Relaxed surfaces of GdMnO3 (Pnma)

Miller indices refer to the conventional cell with roughly a = 5.9 Å, b = 7.4 Å, c = 5.3 Å. A slab's termination, or an adsorbate's site, needn't be the most stable one. Unless it was free, the lattice is the bulk crystal's, which may come from another functional.

A (100) slab with H2O added as an adsorbate (8 Gd, 2 H, 8 Mn and 25 O atoms, net moment 24 μB), relaxed in r2SCAN with the first 28 atoms held:
43
Lattice="5.3292 0 0 0 7.4495 0 0 0 26.2029" pbc="T T F"
O 0.955 3.903 6.648
O 0.955 7.271 6.648
Gd 0.097 1.862 7.2
O 3.164 5.587 7.281
Mn 2.578 3.798 7.532
Mn 2.578 7.377 7.532
O 2.254 1.862 7.641
Gd 0.026 5.587 7.862
O 4.202 0.356 8.513
O 4.202 3.369 8.513
O 1.605 4.094 9.392
O 1.605 7.08 9.392
Gd 2.81 1.862 9.94
O 4.798 5.587 10.202
Mn 0.022 3.739 10.386
Mn 0.022 7.435 10.386
O 0.559 1.862 10.511
Gd 2.606 5.587 10.875
O 3.799 0.37 11.436
O 3.799 3.355 11.436
O 1.135 4.095 12.267
O 1.135 7.08 12.267
Gd 5.271 1.862 12.828
O 3.224 5.587 13.192
Mn 2.686 0.014 13.317
Mn 2.686 3.711 13.317
O 2.133 1.862 13.501
Gd 0.145 5.587 13.763
O 4.271 0.372 14.31
O 4.269 3.351 14.318
O 1.55 4.084 15.192
O 1.54 7.101 15.189
Gd 2.71 1.86 15.816
O 4.915 5.586 16.072
Mn 5.251 0.074 16.175
Mn 5.269 3.653 16.178
O 0.533 1.864 16.44
Gd 2.732 5.624 16.531
O 3.632 0.204 17.052
O 3.661 3.495 17.1
H 2.64 3.907 18.376
O 2.014 4.64 18.649
H 1.227 4.259 19.045

A (100) slab with NH3 added as an adsorbate (8 Gd, 3 H, 8 Mn, 1 N and 24 O atoms, net moment 24 μB), relaxed in r2SCAN with the first 28 atoms held:
44
Lattice="5.3292 0 0 0 7.4495 0 0 0 26.2029" pbc="T T F"
O 0.955 3.903 6.648
O 0.955 7.271 6.648
Gd 0.097 1.862 7.2
O 3.164 5.587 7.281
Mn 2.578 3.798 7.532
Mn 2.578 7.377 7.532
O 2.254 1.862 7.641
Gd 0.026 5.587 7.862
O 4.202 0.356 8.513
O 4.202 3.369 8.513
O 1.605 4.094 9.392
O 1.605 7.08 9.392
Gd 2.81 1.862 9.94
O 4.798 5.587 10.202
Mn 0.022 3.739 10.386
Mn 0.022 7.435 10.386
O 0.559 1.862 10.511
Gd 2.606 5.587 10.875
O 3.799 0.37 11.436
O 3.799 3.355 11.436
O 1.135 4.095 12.267
O 1.135 7.08 12.267
Gd 5.271 1.862 12.828
O 3.224 5.587 13.192
Mn 2.686 0.014 13.317
Mn 2.686 3.711 13.317
O 2.133 1.862 13.501
Gd 0.145 5.587 13.763
O 4.269 0.371 14.316
O 4.269 3.354 14.317
O 1.54 4.064 15.173
O 1.541 7.11 15.173
Gd 2.706 1.862 15.835
O 4.948 5.587 16.082
Mn 5.253 0.076 16.168
Mn 5.254 3.65 16.171
O 0.524 1.862 16.455
Gd 2.743 5.586 16.478
O 3.643 0.19 17.076
O 3.64 3.535 17.074
H 0.518 5.679 18.603
N 1.525 5.658 18.731
H 1.788 6.498 19.234
H 1.745 4.857 19.311

A (100) slab (8 Gd, 8 Mn and 24 O atoms, net moment 24 μB), relaxed in r2SCAN with the first 28 atoms held:
40
Lattice="5.3292 0 0 0 7.4495 0 0 0 26.2029" pbc="T T F"
O 0.955 3.903 6.648
O 0.955 7.271 6.648
Gd 0.097 1.862 7.2
O 3.164 5.587 7.281
Mn 2.578 3.798 7.532
Mn 2.578 7.377 7.532
O 2.254 1.862 7.641
Gd 0.026 5.587 7.862
O 4.202 0.356 8.513
O 4.202 3.369 8.513
O 1.605 4.094 9.392
O 1.605 7.08 9.392
Gd 2.81 1.862 9.94
O 4.798 5.587 10.202
Mn 0.022 3.739 10.386
Mn 0.022 7.435 10.386
O 0.559 1.862 10.511
Gd 2.606 5.587 10.875
O 3.799 0.37 11.436
O 3.799 3.355 11.436
O 1.135 4.095 12.267
O 1.135 7.08 12.267
Gd 5.271 1.862 12.828
O 3.224 5.587 13.192
Mn 2.686 0.014 13.317
Mn 2.686 3.711 13.317
O 2.133 1.862 13.501
Gd 0.145 5.587 13.763
O 4.27 0.368 14.311
O 4.27 3.357 14.311
O 1.538 4.082 15.189
O 1.538 7.093 15.189
Gd 2.691 1.863 15.841
O 4.922 5.587 16.067
Mn 5.243 0.073 16.171
Mn 5.243 3.652 16.171
O 0.502 1.862 16.425
Gd 2.763 5.587 16.499
O 3.621 0.179 17.055
O 3.621 3.546 17.055
